Relaxed structures from a DFT study of Pt on Ru's site at the basal ⟨a⟩ edge dislocation in Ru (P63/mmc)

They can include metastable forms and reference structures, such as a clean host or a free molecule. Learned potentials proposed many of the starting structures, and made any amorphous part.

The defect in the perfect supercell (PtRu255), relaxed in PBEsol with the first 18 atoms held:
256
Lattice="21.528 0 0 10.764 16.9908 0 0 0 9.3219" pbc="T T T"
Ru 9.419 6.372 0.775
Ru 12.11 6.372 0.775
Ru 20.183 10.619 0.775
Ru 22.874 10.619 0.775
Ru 10.764 0 1.555
Ru 10.764 4.248 1.555
Ru 21.528 12.743 1.555
Ru 10.764 2.124 3.106
Ru 21.528 14.867 3.106
Ru 9.419 6.372 5.436
Ru 12.11 6.372 5.436
Ru 20.183 10.619 5.436
Ru 22.874 10.619 5.436
Ru 10.764 0 6.216
Ru 10.764 4.248 6.216
Ru 21.528 12.743 6.216
Ru 10.764 2.124 7.767
Ru 21.528 14.867 7.767
Ru 4.04 2.128 0.771
Ru 6.729 2.123 0.774
Ru 9.419 2.124 0.773
Ru 12.109 2.124 0.774
Ru 14.8 2.123 0.774
Ru 17.489 2.127 0.771
Ru 20.172 2.151 0.764
Ru 22.884 2.151 0.764
Ru 4.037 6.373 0.773
Ru 6.728 6.372 0.773
Ru 14.801 6.372 0.773
Ru 17.491 6.373 0.773
Ru 20.182 6.375 0.772
Ru 22.874 6.375 0.772
Ru 6.728 10.618 0.773
Ru 9.418 10.616 0.772
Ru 12.111 10.616 0.772
Ru 14.802 10.618 0.773
Ru 17.492 10.619 0.773
Ru 25.565 10.62 0.773
Ru 9.409 14.84 0.765
Ru 12.121 14.84 0.765
Ru 14.804 14.864 0.771
Ru 17.493 14.868 0.774
Ru 20.183 14.867 0.773
Ru 22.873 14.867 0.774
Ru 25.564 14.868 0.774
Ru 28.253 14.863 0.772
Ru 2.712 0.001 1.549
Ru 18.82 -0.001 1.549
Pt 0.002 0 1.551
Ru 5.376 0.001 1.552
Ru 8.078 0 1.554
Ru 13.452 0 1.554
Ru 16.155 -0.001 1.552
Ru 5.384 4.249 1.552
Ru 8.075 4.248 1.554
Ru 13.455 4.247 1.554
Ru 16.147 4.249 1.553
Ru 2.695 4.251 1.55
Ru 18.834 4.251 1.551
Ru 21.529 4.254 1.552
Ru 5.383 8.496 1.554
Ru 8.074 8.493 1.554
Ru 10.766 8.496 1.554
Ru 13.456 8.493 1.554
Ru 16.147 8.495 1.554
Ru 18.838 8.498 1.554
Ru 21.529 8.495 1.554
Ru 24.22 8.498 1.553
Ru 8.071 12.739 1.552
Ru 10.766 12.737 1.552
Ru 13.46 12.739 1.552
Ru 16.148 12.742 1.553
Ru 18.839 12.743 1.554
Ru 24.219 12.743 1.554
Ru 26.911 12.742 1.553
Ru 2.694 2.127 3.102
Ru 5.384 2.126 3.103
Ru 8.074 2.124 3.103
Ru 13.454 2.124 3.103
Ru 16.145 2.125 3.102
Ru 18.835 2.126 3.103
Ru 21.528 2.151 3.114
Ru 5.382 6.372 3.103
Ru 8.073 6.372 3.104
Ru 10.764 6.37 3.105
Ru 13.456 6.371 3.104
Ru 16.146 6.372 3.103
Ru 18.837 6.372 3.103
Ru 21.528 6.375 3.103
Ru 24.22 6.372 3.103
Ru 8.073 10.619 3.104
Ru 10.765 10.616 3.104
Ru 13.456 10.619 3.103
Ru 16.147 10.619 3.103
Ru 18.837 10.62 3.104
Ru 21.529 10.622 3.105
Ru 24.22 10.62 3.104
Ru 26.91 10.619 3.104
Ru 10.764 14.839 3.114
Ru 13.458 14.865 3.103
Ru 16.148 14.866 3.103
Ru 18.838 14.868 3.103
Ru 24.219 14.867 3.104
Ru 26.909 14.865 3.103
Ru 29.599 14.865 3.103
Ru 1.355 0 3.898
Ru 4.042 0.001 3.881
Ru 6.729 0 3.883
Ru 9.419 0 3.885
Ru 12.111 0 3.885
Ru 14.8 0 3.883
Ru 17.489 0 3.881
Ru 20.176 0 3.899
Ru 4.038 4.248 3.882
Ru 6.729 4.248 3.884
Ru 9.419 4.248 3.885
Ru 12.111 4.248 3.885
Ru 14.801 4.247 3.884
Ru 17.492 4.247 3.882
Ru 20.182 4.251 3.885
Ru 22.875 4.251 3.885
Ru 6.729 8.495 3.884
Ru 9.42 8.493 3.884
Ru 12.111 8.493 3.884
Ru 14.802 8.495 3.884
Ru 17.493 8.496 3.884
Ru 20.184 8.498 3.884
Ru 22.874 8.498 3.884
Ru 25.566 8.496 3.884
Ru 9.419 12.739 3.886
Ru 12.112 12.74 3.886
Ru 14.803 12.743 3.882
Ru 17.493 12.743 3.884
Ru 20.183 12.743 3.885
Ru 22.875 12.743 3.885
Ru 25.565 12.743 3.884
Ru 28.256 12.743 3.883
Ru 1.347 2.128 5.433
Ru 4.037 2.124 5.432
Ru 6.728 2.124 5.433
Ru 9.419 2.124 5.435
Ru 12.109 2.123 5.435
Ru 14.8 2.124 5.433
Ru 17.492 2.124 5.432
Ru 20.182 2.128 5.434
Ru 4.037 6.372 5.433
Ru 6.728 6.372 5.434
Ru 14.801 6.371 5.434
Ru 17.491 6.372 5.433
Ru 20.183 6.373 5.433
Ru 22.874 6.374 5.433
Ru 6.728 10.619 5.434
Ru 9.419 10.617 5.434
Ru 12.11 10.617 5.434
Ru 14.802 10.619 5.433
Ru 17.492 10.62 5.434
Ru 25.565 10.62 5.434
Ru 9.418 14.863 5.434
Ru 12.111 14.863 5.433
Ru 14.801 14.867 5.432
Ru 17.492 14.867 5.433
Ru 20.183 14.867 5.435
Ru 22.873 14.868 5.436
Ru 25.564 14.867 5.434
Ru 28.256 14.867 5.433
Ru 0.001 0 6.21
Ru 2.685 0 6.213
Ru 5.384 0 6.214
Ru 8.074 0 6.215
Ru 13.456 0 6.215
Ru 16.146 0 6.214
Ru 18.845 0 6.213
Ru 2.693 4.25 6.213
Ru 5.384 4.248 6.213
Ru 8.074 4.248 6.215
Ru 13.456 4.247 6.215
Ru 16.146 4.247 6.214
Ru 18.837 4.249 6.213
Ru 21.529 4.249 6.213
Ru 5.383 8.495 6.214
Ru 8.074 8.495 6.214
Ru 10.765 8.494 6.216
Ru 13.457 8.495 6.214
Ru 16.147 8.495 6.214
Ru 18.838 8.496 6.214
Ru 21.529 8.497 6.215
Ru 24.221 8.496 6.214
Ru 8.074 12.741 6.213
Ru 10.765 12.742 6.215
Ru 13.457 12.742 6.214
Ru 16.148 12.743 6.214
Ru 18.838 12.743 6.215
Ru 24.22 12.743 6.215
Ru 26.91 12.743 6.214
Ru 2.694 2.127 7.76
Ru 5.385 2.124 7.762
Ru 8.074 2.124 7.765
Ru 13.454 2.124 7.765
Ru 16.144 2.123 7.763
Ru 18.835 2.127 7.761
Ru 21.528 2.127 7.762
Ru 5.383 6.372 7.764
Ru 8.073 6.372 7.765
Ru 10.765 6.371 7.766
Ru 13.456 6.371 7.766
Ru 16.146 6.372 7.764
Ru 18.837 6.373 7.764
Ru 21.528 6.372 7.763
Ru 24.22 6.373 7.764
Ru 8.073 10.618 7.764
Ru 10.765 10.619 7.764
Ru 13.456 10.617 7.764
Ru 16.147 10.619 7.764
Ru 18.837 10.62 7.765
Ru 21.528 10.62 7.766
Ru 24.22 10.62 7.765
Ru 26.91 10.619 7.764
Ru 10.765 14.864 7.763
Ru 13.459 14.865 7.761
Ru 16.149 14.867 7.763
Ru 18.838 14.867 7.765
Ru 24.218 14.867 7.765
Ru 26.908 14.867 7.763
Ru 29.599 14.864 7.761
Ru 1.359 0 8.528
Ru 4.041 0 8.545
Ru 6.73 0 8.544
Ru 9.419 0 8.546
Ru 12.111 0 8.546
Ru 14.8 0 8.544
Ru 17.49 0 8.546
Ru 20.173 -0.001 8.528
Ru 4.039 4.248 8.544
Ru 6.729 4.248 8.545
Ru 9.419 4.248 8.546
Ru 12.11 4.248 8.546
Ru 14.801 4.247 8.545
Ru 17.491 4.248 8.544
Ru 20.181 4.252 8.541
Ru 22.877 4.252 8.541
Ru 6.728 8.495 8.545
Ru 9.419 8.492 8.546
Ru 12.111 8.492 8.546
Ru 14.802 8.495 8.545
Ru 17.492 8.496 8.545
Ru 20.183 8.498 8.545
Ru 22.875 8.498 8.545
Ru 25.566 8.496 8.545
Ru 9.418 12.739 8.542
Ru 12.114 12.739 8.542
Ru 14.804 12.743 8.544
Ru 17.494 12.744 8.545
Ru 20.183 12.743 8.546
Ru 22.875 12.743 8.546
Ru 25.565 12.743 8.545
Ru 28.255 12.743 8.544
